Relaxed surfaces of MnAlB (Cmcm)

Miller indices refer to the conventional cell with roughly a = 2.9 Å, b = 14.0 Å, c = 3.0 Å. A slab's termination, or an adsorbate's site, needn't be the most stable one. Unless it was free, the lattice is the bulk crystal's, which may come from another functional.

A (010) slab (8 Al, 8 B and 8 Mn atoms), relaxed in r2SCAN:
24
Lattice="3.0002 0 0 0 5.9667 0 0 0 26.6956" pbc="T T F"
Al 0.75 2.88 7.1
Al 0.75 5.863 7.1
Mn 2.25 1.393 8.649
Mn 2.25 4.376 8.649
B 0.75 2.882 9.388
B 0.75 5.865 9.388
B 2.25 2.879 10.268
B 2.25 5.863 10.268
Mn 0.75 1.382 11.025
Mn 0.75 4.366 11.025
Al 2.25 2.874 12.521
Al 2.25 5.858 12.521
Al 0.75 1.359 14.174
Al 0.75 4.342 14.174
Mn 2.25 2.851 15.67
Mn 2.25 5.834 15.67
B 0.75 1.354 16.427
B 0.75 4.337 16.427
B 2.25 1.351 17.307
B 2.25 4.334 17.307
Mn 0.75 2.84 18.046
Mn 0.75 5.823 18.046
Al 2.25 1.353 19.595
Al 2.25 4.337 19.595

A (170) slab (16 Al, 16 B and 16 Mn atoms, net moment 0.5 μB), relaxed in r2SCAN:
48
Lattice="3.0002 0 0 0 12.5519 0 0 0 27.1082" pbc="T T F"
Al 2.25 11.062 7.151
B 2.25 2.196 7.456
Mn 0.75 0.624 7.619
B 0.75 2.793 7.793
Mn 2.25 4.337 7.925
Al 0.75 6.487 8.058
Al 2.25 8.66 8.652
B 2.25 12.322 9.049
Mn 0.75 10.712 9.262
Mn 2.25 1.878 9.638
B 0.75 0.257 9.812
Al 0.75 3.956 9.963
Al 2.25 6.136 10.4
B 2.25 9.832 10.665
Mn 0.75 8.202 10.848
Mn 2.25 11.983 11.235
B 0.75 10.31 11.416
Al 0.75 1.512 11.665
Al 2.25 3.658 12.182
B 2.25 7.368 12.333
Mn 0.75 5.714 12.552
Mn 2.25 9.507 12.859
B 0.75 7.851 13.046
Al 0.75 11.577 13.268
Al 2.25 1.175 13.84
B 2.25 4.901 14.062
Mn 0.75 3.245 14.249
Mn 2.25 7.039 14.556
B 0.75 5.385 14.775
Al 0.75 9.094 14.927
Al 2.25 11.241 15.443
B 2.25 2.442 15.692
Mn 0.75 0.77 15.873
Mn 2.25 4.55 16.261
B 0.75 2.92 16.443
Al 0.75 6.616 16.708
Al 2.25 8.796 17.145
B 2.25 12.495 17.296
Mn 0.75 10.875 17.47
Mn 2.25 2.04 17.846
B 0.75 0.43 18.06
Al 0.75 4.092 18.457
Al 2.25 6.265 19.05
Mn 0.75 8.415 19.183
B 2.25 9.959 19.315
Mn 2.25 12.128 19.489
B 0.75 10.556 19.652
Al 0.75 1.69 19.957
